Relaxed structures: SrZrO3/Ba0.5Sr0.5ZrO3 on PbZrO3(001)

Each layer is strained to the substrate's lattice, and an alloy is one ordered cell. In a superlattice, the layers' middles were held while the interfaces relaxed.

Bulk SrZrO3, strained in its (001) plane, started from a⁻a⁻c⁻ tilts (SrZrO3), relaxed in r2SCAN:
{"group": "C2/c", "cell": {"a": 10.047, "b": 5.846, "c": 5.846, "beta": 125.57}, "sites": [["O", "4e", 0, 0.1679, 0.25], ["O", "8f", 0.2051, 0.4995, 0.2046], ["Sr", "4e", 0, 0.2606, 0.75], ["Zr", "4d", 0.25, 0.25, 0.5]]}

A superlattice of the two layers (5 Ba, 72 O, 19 Sr and 24 Zr atoms), relaxed in r2SCAN:
120
Lattice="5.846 0 0 0 5.846 0 0 0 49.5659" pbc="T T T"
Zr 0.005 0.009 -0.004
Zr 2.952 2.934 0.002
O 4.237 1.297 0.169
O 4.612 4.172 0.335
O 0.245 0.175 2.093
Sr 0.003 2.809 2.128
O 2.582 2.85 2.088
Ba 2.954 5.783 2.086
O 4.549 4.202 3.888
O 4.243 1.319 4.092
Zr 2.906 2.919 4.178
Zr 5.845 5.825 4.178
O 1.601 4.524 4.265
O 1.28 1.627 4.477
Ba 2.886 0.046 6.268
Sr 5.8 2.981 6.269
O 3.198 3.06 6.266
O 5.65 5.603 6.27
O 1.286 1.637 8.053
Zr 0 0 8.356
O 4.238 1.315 8.356
Zr 2.923 2.923 8.356
O 1.608 4.531 8.356
O 4.56 4.209 8.659
O 0.169 0.26 10.445
O 2.663 2.754 10.445
Sr 0.052 2.871 10.445
Ba 2.965 5.805 10.445
O 4.56 4.209 12.231
Zr 0 0 12.534
O 4.238 1.315 12.534
Zr 2.923 2.923 12.534
O 1.608 4.531 12.534
O 1.286 1.637 12.837
Ba 2.881 0.041 14.623
Sr 5.794 2.975 14.623
O 3.183 3.092 14.623
O 5.677 5.586 14.623
O 1.282 1.632 16.419
Zr 2.908 2.922 16.718
O 1.61 4.531 16.655
Zr 0.002 5.826 16.718
O 4.246 1.322 16.782
O 4.555 4.203 17.01
O 0.237 0.186 18.808
Sr 0.011 2.813 18.774
O 2.596 2.844 18.812
Ba 2.96 5.785 18.815
O 4.618 4.173 20.572
O 4.234 1.294 20.749
Zr 0.008 0.009 20.91
Zr 2.956 2.932 20.905
O 1.318 1.627 21.208
O 1.664 4.571 21.151
Sr 0.035 3.065 22.926
Sr 2.907 0.16 22.955
O 3.343 2.886 22.958
O 5.439 5.698 22.954
O 1.271 1.658 24.669
O 1.668 4.59 24.704
Zr 2.925 2.923 25.008
Zr 0.012 5.835 25.006
O 4.193 1.265 25.296
O 4.582 4.192 25.344
Sr 2.966 5.678 27.049
O 0.441 0.117 27.055
Sr 5.813 2.753 27.055
O 2.486 3.019 27.057
O 4.196 1.269 28.78
O 4.578 4.192 28.779
Zr 0.002 0 29.106
Zr 2.926 2.921 29.106
O 1.274 1.652 29.434
O 1.654 4.575 29.426
Sr 2.886 0.165 31.154
O 3.366 2.818 31.155
Sr 0.039 3.089 31.154
O 5.406 5.74 31.154
O 1.272 1.652 32.879
O 1.651 4.575 32.879
Zr 0 0 33.205
Zr 2.923 2.923 33.205
O 4.195 1.271 33.53
O 4.574 4.194 33.53
O 0.444 0.106 35.25
Sr 5.809 2.756 35.25
O 2.479 3.029 35.25
Sr 2.96 5.679 35.25
O 4.195 1.271 36.97
O 4.574 4.194 36.97
Zr 0 0 37.295
Zr 2.923 2.923 37.295
O 1.272 1.652 37.621
O 1.651 4.575 37.621
Sr 2.886 0.167 39.34
O 3.367 2.817 39.34
Sr 0.037 3.09 39.34
O 5.402 5.74 39.34
O 1.273 1.651 41.056
O 1.651 4.574 41.063
Zr 0.001 0 41.385
Zr 2.924 2.922 41.385
O 4.196 1.27 41.712
O 4.575 4.193 41.712
O 0.444 0.115 43.431
Sr 5.81 2.754 43.431
O 2.48 3.018 43.43
Sr 2.963 5.679 43.436
O 4.578 4.191 45.136
O 4.193 1.264 45.181
Zr 2.921 2.925 45.475
Zr 0.007 5.837 45.475
O 1.272 1.653 45.815
O 1.663 4.584 45.782
Sr 2.901 0.164 47.521
O 3.346 2.877 47.519
O 5.429 5.697 47.523
Sr 0.033 3.069 47.551
O 1.32 1.619 49.261
O 1.658 4.564 49.312
